Relaxed surfaces of LaRh3P (P4mm)

Miller indices refer to the conventional cell with roughly a = 4.0 Å, c = 5.2 Å. A slab's termination, or an adsorbate's site, needn't be the most stable one. Unless it was free, the lattice is the bulk crystal's, which may come from another functional.

A (111) slab (6 La, 6 P and 18 Rh atoms), relaxed in r2SCAN with the first 10 atoms held:
30
Lattice="5.8207 0 0 2.9103 5.8877 0 0 0 29.3905" pbc="T T F"
Rh 2.91 3.023 12.88
Rh 1.455 0.686 13.225
Rh 4.365 0.686 13.225
La 5.821 3.55 13.179
P 2.91 4.96 13.981
Rh 5.821 1.585 15.41
La 2.91 2.112 15.709
Rh 4.365 5.135 15.754
Rh 7.276 5.135 15.754
P 5.821 3.521 16.511
Rh 2.91 5.805 7.731
La 2.91 0.676 8.215
Rh 4.252 3.501 8.373
Rh 7.389 3.501 8.373
P 5.821 1.881 8.829
Rh 5.821 4.432 10.331
Rh 1.443 2.095 10.708
Rh 4.377 2.095 10.708
La 2.91 5.087 10.673
P 2.91 0.47 11.436
Rh 2.91 0.121 17.949
La 5.821 0.657 18.248
Rh 4.35 3.708 18.283
Rh 7.291 3.708 18.283
P 2.91 2.056 18.999
Rh 2.91 4.491 20.566
Rh 1.447 2.21 20.718
Rh 4.374 2.21 20.718
La 5.821 4.993 20.745
P 5.821 0.637 21.402

A (001) slab (3 La, 3 P and 9 Rh atoms), relaxed in r2SCAN with the first 5 atoms held:
15
Lattice="4.1158 0 0 0 4.1158 0 0 0 29.3732" pbc="T T F"
P 0 0 12.938
Rh 2.058 0 13.967
Rh 0 2.058 13.967
Rh 0 0 15.829
La 2.058 2.058 16.435
P 0 0 7.956
Rh 2.058 0 8.881
Rh 0 2.058 8.881
Rh 0 0 10.707
La 2.058 2.058 11.316
P 0 0 18.055
Rh 2.058 0 19.07
Rh 0 2.058 19.07
Rh 0 0 20.98
La 2.058 2.058 21.345
